Relaxed point defects in BeSiN2 (I-42d)

Each is one defect in a periodic cell, named by the atoms that it adds and removes. Nearby atoms may have rearranged, and its site needn't be the most stable one. Unless it was free, the lattice is the bulk crystal's, which may come from another functional.

One interstitial Cu atom (Be24CuN48Si24, charge +1), loosely relaxed in r2SCAN:
97
Lattice="-6.0756 -6.0756 -4.058 6.0756 -6.0756 -4.058 4.0504 -4.0504 8.116" pbc="T T T"
N 1.031 -11.148 -7.129
Be 0.003 -10.13 -6.114
N 1.009 -13.137 -5.099
N 1.003 -9.086 -5.105
Si 0.013 -12.132 -4.088
Be -2.01 -10.104 -4.074
Be 2.041 -10.146 -4.116
Si -0.017 -8.078 -4.112
Si 4.067 -8.116 -4.11
N 3.19 -9.271 -3.21
N 0.862 -6.925 -3.217
N 3.056 -13.163 -3.068
N 0.995 -11.127 -3.061
N -0.979 -9.092 -3.064
N -3.064 -7.096 -3.081
N 5.028 -7.096 -3.063
N 3.051 -5.069 -3.064
N -1.029 -5.027 -3.075
Cu 2.024 -8.096 -2.295
Be 2.023 -12.168 -2.069
Si 4.076 -10.158 -2.068
Si -0.003 -10.117 -2.059
Be -2.031 -8.093 -2.064
Be 6.071 -8.093 -2.059
Si -4.051 -6.087 -2.064
Si 4.054 -6.073 -2.057
Si -0.032 -6.042 -2.074
Be -2.037 -4.037 -2.062
Be 2.02 -4.041 -2.074
N -3.034 -5.11 -1.064
N 0.999 -5.054 -1.054
N -0.989 -3.011 -1.071
N 3.03 -15.173 -1.037
N 3.048 -11.15 -1.047
N -1.019 -11.11 -1.045
N 5.064 -9.143 -1.038
N -1.014 -7.062 -1.047
N 5.064 -5.077 -1.039
N 3.029 -3.037 -1.027
N 0.953 -9.214 -0.896
N 3.094 -6.98 -0.895
Be 2.024 -8.101 -0.223
Be 4.059 -12.175 -0.019
Si 2.003 -10.292 -0.004
Si 6.078 -10.131 -0.02
Be -4.053 -8.091 -0.021
Be -0.138 -8.118 -0.012
Be 4.185 -8.075 -0.012
Si -2.032 -6.077 -0.028
Si 2.036 -5.908 -0.003
Be -0.015 -4.031 -0.029
Si 2.018 -2.028 -0.028
N 2.938 -9.08 0.909
N 1.107 -7.122 0.913
N 3.011 -13.179 0.988
N 1.005 -11.205 1.015
N 5.077 -11.137 0.986
N -1.062 -9.118 1.006
N 7.065 -9.115 0.984
N 5.11 -7.069 0.997
N -0.998 -5.107 0.992
N 3.024 -4.998 1.032
N 1.025 -3.028 0.994
Si 2.013 -12.195 2.015
Si 6.071 -12.151 2.007
Be -0.019 -10.139 2.01
Be 4.066 -10.148 2.005
Be 8.098 -10.133 2.001
Si -2.046 -8.102 2.014
Si 6.088 -8.094 1.998
Be -0.017 -6.069 2.016
Be 4.057 -6.06 2.009
Si 2.014 -4.008 2.033
Si 2.02 -8.101 2.073
N 3.004 -11.157 2.976
N 7.09 -11.163 3.008
N 0.997 -9.092 3.016
N 5.039 -9.065 2.974
N -1.005 -7.121 3.01
N 3.036 -7.102 3.015
N 7.092 -7.118 3.019
N 1.011 -5.043 3.013
N 3.035 -3.039 3.033
Be 2.016 -10.132 4.032
Be 6.06 -10.106 3.996
Si -0.013 -8.104 4.045
Si 4.045 -8.102 4.031
Si 8.097 -8.114 4.035
Be 2.017 -6.069 4.044
Be 6.054 -6.102 4.019
Si 4.038 -4.052 4.03
N 0.975 -7.082 5.041
N 5.041 -7.092 5.029
N 3.059 -5.065 5.038
Si 4.057 -6.076 6.044
N 5.061 -5.09 7.07
Be 4.045 -4.056 8.09

One interstitial Cu atom (Be24CuN48Si24, charge +3), loosely relaxed in r2SCAN:
97
Lattice="-6.0756 -6.0756 -4.058 6.0756 -6.0756 -4.058 4.0504 -4.0504 8.116" pbc="T T T"
N 1.03 -11.127 -7.116
Be -0.003 -10.123 -6.108
N 1.011 -13.134 -5.095
N -3.053 -9.095 -5.095
N 1.001 -9.059 -5.055
Si 0.004 -12.145 -4.092
Be 2.007 -10.174 -4.101
Be -2.031 -10.102 -4.087
Si -0.099 -8.077 -4.128
Si 4.137 -8.094 -4.12
N 0.809 -6.915 -3.157
N 3.051 -13.165 -3.065
N 0.984 -11.13 -3.066
N 3.232 -9.27 -3.146
N -1.005 -9.089 -3.063
N -3.07 -7.079 -3.076
N 5.045 -7.086 -3.053
N 3.051 -5.057 -3.07
N -1.051 -5.011 -3.086
Cu 2.021 -8.093 -2.517
Be 2.017 -12.178 -2.071
Si -0.041 -10.14 -2.08
Be -2.059 -8.086 -2.059
Si -4.058 -6.075 -2.059
Si 4.076 -6.041 -2.075
Be -2.051 -4.017 -2.062
Be 2.013 -4.019 -2.082
Si 4.134 -10.207 -2.022
Be 6.092 -8.094 -2.049
Si -0.097 -5.98 -2.037
N 3.06 -11.165 -1.05
N 0.985 -5.033 -1.063
N -0.986 -3.019 -1.068
N 3.036 -15.165 -1.034
N -1.029 -11.109 -1.048
N 1.003 -9.182 -1.015
N 5.08 -9.149 -1.028
N -1.036 -7.049 -1.046
N 3.04 -7.004 -1.006
N -3.034 -5.083 -1.045
N 5.056 -5.073 -1.031
Be 2.021 -8.094 -0.247
Si 2.024 -14.171 -0.032
Be 4.068 -12.184 -0.009
Si 2.02 -10.293 -0.031
Si 6.096 -10.14 -0.005
Be -4.054 -8.094 -0.018
Be -0.15 -8.081 -0.023
Be 4.189 -8.108 -0.022
Si -2.047 -6.076 -0.013
Si 2.013 -5.9 -0.028
Be -0.001 -4.019 -0.022
Si 2.014 -2.015 -0.027
N 2.931 -9.071 0.879
N 1.103 -7.127 0.877
N 3.01 -13.167 0.995
N 0.999 -11.176 0.987
N 5.079 -11.137 1
N -1.05 -9.108 0.983
N 7.067 -9.118 1
N 5.087 -7.081 0.985
N -0.989 -5.107 0.985
N 3.018 -5.012 1.005
N 1.025 -3.025 0.992
Si 1.995 -12.177 1.999
Si 6.072 -12.146 2.019
Be -0.024 -10.123 2.001
Be 4.064 -10.146 1.999
Be 8.111 -10.117 2.013
Si -2.039 -8.098 2.012
Si 6.081 -8.097 1.999
Be -0.011 -6.072 2.024
Be 4.042 -6.064 1.997
Si 2.013 -4.012 2.025
Si 2.013 -8.098 2.059
N 2.987 -11.128 2.97
N 0.991 -9.081 3.009
N 5.024 -9.075 2.988
N -1.001 -7.113 3.007
N 3.026 -7.096 3
N 7.081 -7.111 3.013
N 1.012 -5.047 3.01
N 3.029 -3.041 3.028
N 7.082 -11.173 3.063
Be -2.014 -10.11 4.029
Be 1.987 -10.111 4.028
Be 6.077 -10.059 4.009
Si -0.012 -8.093 4.046
Si 4.029 -8.082 4.027
Be 2.014 -6.062 4.043
Be 6.044 -6.094 4.01
Si 4.029 -4.048 4.029
N 5.033 -7.084 5.023
N 3.051 -5.058 5.047
N 0.973 -7.072 5.054
Si 4.063 -6.062 6.04
N 5.06 -5.076 7.069

One interstitial Cu atom (Be24CuN48Si24, charge -1), loosely relaxed in r2SCAN:
97
Lattice="-6.0756 -6.0756 -4.058 6.0756 -6.0756 -4.058 4.0504 -4.0504 8.116" pbc="T T T"
N 1.007 -11.146 -7.118
Be -0.012 -10.13 -6.091
N -3.038 -9.081 -5.061
N 0.984 -9.084 -5.081
N 1.023 -13.086 -5.002
Be 1.984 -10.128 -4.061
Si -0.018 -8.094 -4.052
Si 3.93 -8.057 -4.078
Si -0.007 -12.11 -4.022
Si -3.979 -8.052 -4.022
Be 1.963 -6.059 -4.043
N 3.094 -13.128 -3.077
N -1.003 -9.135 -3.059
N 5 -7.074 -3.057
N -1.008 -5.071 -3.146
N 0.978 -11.115 -3.014
N 3.002 -9.1 -3.033
N 0.931 -7.073 -3.029
N -3.005 -7.008 -3.043
N 3.053 -5.058 -3.049
Be 2.045 -12.144 -2.048
Si -0.01 -10.108 -2.009
Si 4.014 -10.118 -2.013
Be -2.029 -8.155 -2.011
Be 1.975 -8.076 -2.014
Si -4.067 -6.057 -2.029
Si -0.142 -6.069 -1.967
Si 4.025 -6.068 -2.017
Be -2.026 -4.153 -2.019
Be 2.022 -4.061 -2.021
Be 6.153 -8.018 -1.813
N 1.088 -5.143 -1.066
N -1.145 -2.962 -1.118
N 3.03 -15.155 -1.032
N -1.004 -11.114 -0.992
N 3.02 -11.108 -0.997
N 1.014 -9.138 -0.995
N 5.053 -9.119 -0.984
N -1.024 -7.275 -1.017
N 3.04 -7.076 -0.999
N -3.135 -5.066 -1.013
N 5.051 -5.085 -1.012
N -2.992 -9.153 -0.938
Be -0.371 -4.637 -0.499
Si -1.94 -6.034 -0.141
Be 0.006 -12.152 0.002
Be 4.041 -12.146 -0.009
Si -1.991 -10.125 0.046
Si 2.015 -10.122 0.016
Si 6.074 -10.126 0.009
Be -4.011 -8.078 0.026
Be -0.005 -8.14 0.012
Be 4.036 -8.087 0.018
Si 2.029 -6.073 0.01
Be 4.038 -4.053 0.004
Cu -0.279 -3.108 0.572
N 3.004 -13.167 1.008
N 1.031 -11.141 1.025
N 5.066 -11.13 1.007
N 3.003 -9.104 1.027
N 7.062 -9.101 1.01
N 1.029 -7.078 1.023
N 5.084 -7.073 1.028
N 3.02 -5.064 1.036
N -1.015 -9.129 1.065
N -1.072 -5.095 1.095
N 1.315 -2.823 1.282
Si 2.023 -12.157 2.028
Si 6.044 -12.159 2.011
Be 4.041 -10.117 2.033
Be 8.089 -10.113 2.024
Si -2.029 -8.073 2.01
Si 2.015 -8.084 2.038
Si 6.08 -8.09 2.029
Be 4.05 -6.068 2.049
Be 0 -10.125 2.051
Be -0.004 -6.067 2.054
Si 2.095 -4.057 2.106
N 3.031 -11.166 3.027
N 7.015 -11.123 3.027
N 0.996 -9.078 3.035
N 5.061 -9.071 3.031
N -1.027 -7.104 3.048
N 3.033 -7.089 3.043
N 7.095 -7.105 3.041
N 1.018 -5.033 3.061
Be 2.032 -10.094 4.026
Be 10.11 -10.119 4.041
Si 4.039 -8.098 4.045
Si -0.02 -8.1 4.054
Si 8.095 -8.106 4.052
Be 2.017 -6.082 4.074
N 0.961 -7.09 5.062
N 5.032 -7.091 5.076
N 3.061 -5.053 5.084
Si 4.044 -6.072 6.081
N 5.063 -5.106 7.124

One interstitial Cu atom (Be24CuN48Si24, atomic moments summing to 0.5 μB), loosely relaxed in r2SCAN:
97
Lattice="-6.0756 -6.0756 -4.058 6.0756 -6.0756 -4.058 4.0504 -4.0504 8.116" pbc="T T T"
N 1.015 -11.147 -7.112
Be -0.013 -10.135 -6.094
N -3.037 -9.085 -5.066
N 0.99 -9.097 -5.086
N 1.033 -13.076 -4.999
Be 1.989 -10.126 -4.056
Si -0.017 -8.112 -4.066
Si 3.923 -8.057 -4.078
Be 2.046 -14.173 -4.03
Si -0.009 -12.109 -4.021
Si -3.973 -8.053 -4.026
N 3.064 -13.157 -3.051
N 0.956 -7.097 -3.051
N 5 -7.077 -3.057
N -0.994 -5.068 -3.098
N 0.979 -11.115 -3.014
N -1.001 -9.124 -3.047
N 3.002 -9.101 -3.035
N -3.001 -7.011 -3.043
N 3.049 -5.061 -3.047
Be -2.067 -4.103 -2.06
Be 2.023 -12.147 -2.027
Si -0.009 -10.108 -2.008
Si 4.011 -10.12 -2.022
Be -2.027 -8.123 -2.014
Be 1.987 -8.09 -2.01
Si -4.055 -6.058 -2.031
Si -0.064 -6.107 -2.034
Si 4.025 -6.069 -2.016
Be 2.02 -4.052 -2.027
Be 6.155 -8.008 -1.803
N 1.051 -5.152 -1.073
N -1.141 -2.981 -1.118
N 3.028 -15.164 -1.022
N -1.005 -11.114 -0.995
N 3.019 -11.107 -1.003
N 1.005 -9.129 -0.991
N 5.054 -9.129 -0.997
N -1.022 -7.164 -1.009
N 3.032 -7.071 -1.001
N -3.091 -5.073 -1.009
N 5.051 -5.085 -1.011
N -2.981 -9.144 -0.941
Be -0.365 -4.593 -0.488
Si -2.026 -6.083 -0.056
Be 0.006 -12.152 0.001
Be 4.036 -12.149 -0.007
Si -1.989 -10.126 0.045
Si 2.015 -10.119 0.017
Si 6.07 -10.131 0.008
Be -0.002 -8.115 0.022
Be 4.034 -8.089 0.016
Si 2.022 -6.076 0.014
Be 4.037 -4.051 0.004
Cu -0.283 -3.053 0.577
N 3.004 -13.17 1.008
N 1.029 -11.14 1.022
N 5.064 -11.137 1.003
N 3.006 -9.104 1.025
N 7.058 -9.107 1.009
N 1.03 -7.08 1.028
N 5.082 -7.075 1.023
N -1.082 -5.102 1.046
N 3.017 -5.063 1.028
N -1.017 -9.119 1.06
N 1.319 -2.823 1.279
Si 2.023 -12.155 2.023
Si 6.04 -12.158 2.009
Be 0.005 -10.125 2.048
Be 4.04 -10.121 2.03
Be 8.089 -10.115 2.021
Si -2.031 -8.091 2.03
Si 2.019 -8.09 2.04
Si 6.073 -8.094 2.026
Be 0 -6.075 2.045
Be 4.051 -6.073 2.047
Si 2.099 -4.055 2.103
N 3.034 -11.169 3.031
N 7.02 -11.127 3.02
N 1.004 -9.082 3.042
N 5.057 -9.077 3.035
N -1.025 -7.108 3.049
N 3.034 -7.097 3.05
N 7.087 -7.11 3.041
N 1.017 -5.032 3.055
Be 2.036 -10.101 4.038
Be 10.111 -10.123 4.049
Be 6.031 -10.109 4.056
Si -0.017 -8.104 4.053
Si 4.046 -8.096 4.053
Si 8.092 -8.105 4.054
Be 2.02 -6.08 4.068
N 0.964 -7.093 5.064
N 5.036 -7.089 5.077
N 3.062 -5.054 5.083
Si 4.049 -6.07 6.077
N 5.062 -5.105 7.126

One interstitial Cu atom (Be24CuN48Si24, charge +2, atomic moments summing to 0.9 μB), loosely relaxed in r2SCAN:
97
Lattice="-6.0756 -6.0756 -4.058 6.0756 -6.0756 -4.058 4.0504 -4.0504 8.116" pbc="T T T"
N 1.032 -11.14 -7.12
Be 0.003 -10.127 -6.107
N 1.012 -13.139 -5.093
N 1.006 -9.073 -5.073
Si 0.012 -12.141 -4.086
Be 2.032 -10.168 -4.108
Be -2.019 -10.106 -4.078
Si -0.063 -8.076 -4.122
Si 4.112 -8.112 -4.116
N 3.216 -9.267 -3.168
N 0.836 -6.929 -3.179
N 3.056 -13.166 -3.064
N 0.994 -11.129 -3.06
N -0.988 -9.093 -3.061
N -3.065 -7.09 -3.077
N 5.036 -7.094 -3.055
N 3.053 -5.069 -3.066
N -1.041 -5.018 -3.078
Cu 2.022 -8.1 -2.416
Be 2.023 -12.176 -2.068
Si -0.023 -10.135 -2.065
Be -2.044 -8.093 -2.059
Be 6.084 -8.096 -2.051
Si -4.052 -6.084 -2.058
Si 4.07 -6.056 -2.06
Si -0.068 -6.011 -2.057
Be -2.044 -4.031 -2.062
Be 2.019 -4.035 -2.076
Si 4.114 -10.189 -2.045
N -3.034 -5.1 -1.052
N 0.993 -5.05 -1.058
N -0.983 -3.019 -1.069
N 3.034 -15.172 -1.032
N 3.058 -11.158 -1.047
N -1.023 -11.113 -1.044
N 0.984 -9.197 -0.957
N 5.075 -9.151 -1.031
N -1.023 -7.058 -1.046
N 3.063 -7.002 -0.954
N 5.064 -5.077 -1.031
N 3.028 -3.032 -1.031
Be 2.024 -8.101 -0.223
Be 4.067 -12.182 -0.012
Si 2.012 -10.296 -0.016
Si 6.092 -10.138 -0.01
Be -4.052 -8.095 -0.017
Be -0.143 -8.107 -0.019
Be 4.189 -8.092 -0.017
Si -2.037 -6.08 -0.02
Si 2.028 -5.908 -0.014
Be -0.004 -4.03 -0.024
Si 2.018 -2.025 -0.027
N 2.936 -9.08 0.896
N 1.109 -7.128 0.896
N 3.013 -13.175 0.993
N 1.003 -11.193 1.002
N 5.081 -11.138 0.995
N -1.055 -9.116 0.996
N 7.069 -9.12 0.996
N 5.101 -7.078 0.992
N -0.989 -5.114 0.99
N 3.024 -5.009 1.019
N 1.027 -3.03 0.996
Si 2.004 -12.188 2.007
Si 6.073 -12.15 2.016
Be -0.02 -10.133 2.007
Be 4.069 -10.149 2.004
Be 8.105 -10.129 2.011
Si -2.041 -8.104 2.015
Si 6.086 -8.098 2
Be -0.011 -6.074 2.021
Be 4.051 -6.067 2.005
Si 2.017 -4.013 2.03
Si 2.019 -8.103 2.069
N 7.088 -11.173 3.043
N 2.995 -11.144 2.973
N 0.995 -9.088 3.015
N 5.035 -9.071 2.983
N -1.002 -7.12 3.01
N 3.033 -7.102 3.01
N 7.09 -7.118 3.018
N 1.015 -5.048 3.013
N 3.034 -3.043 3.033
Be -2.02 -10.123 4.033
Be 2.001 -10.122 4.032
Be 6.064 -10.082 4.002
Si -0.011 -8.1 4.049
Si 4.039 -8.094 4.03
Si 8.1 -8.107 4.034
Be 2.017 -6.069 4.047
Be 6.052 -6.102 4.016
Si 4.034 -4.054 4.033
N 5.041 -7.092 5.027
N 3.056 -5.066 5.046
N 0.975 -7.078 5.051
Si 4.064 -6.073 6.044
N 5.062 -5.086 7.072
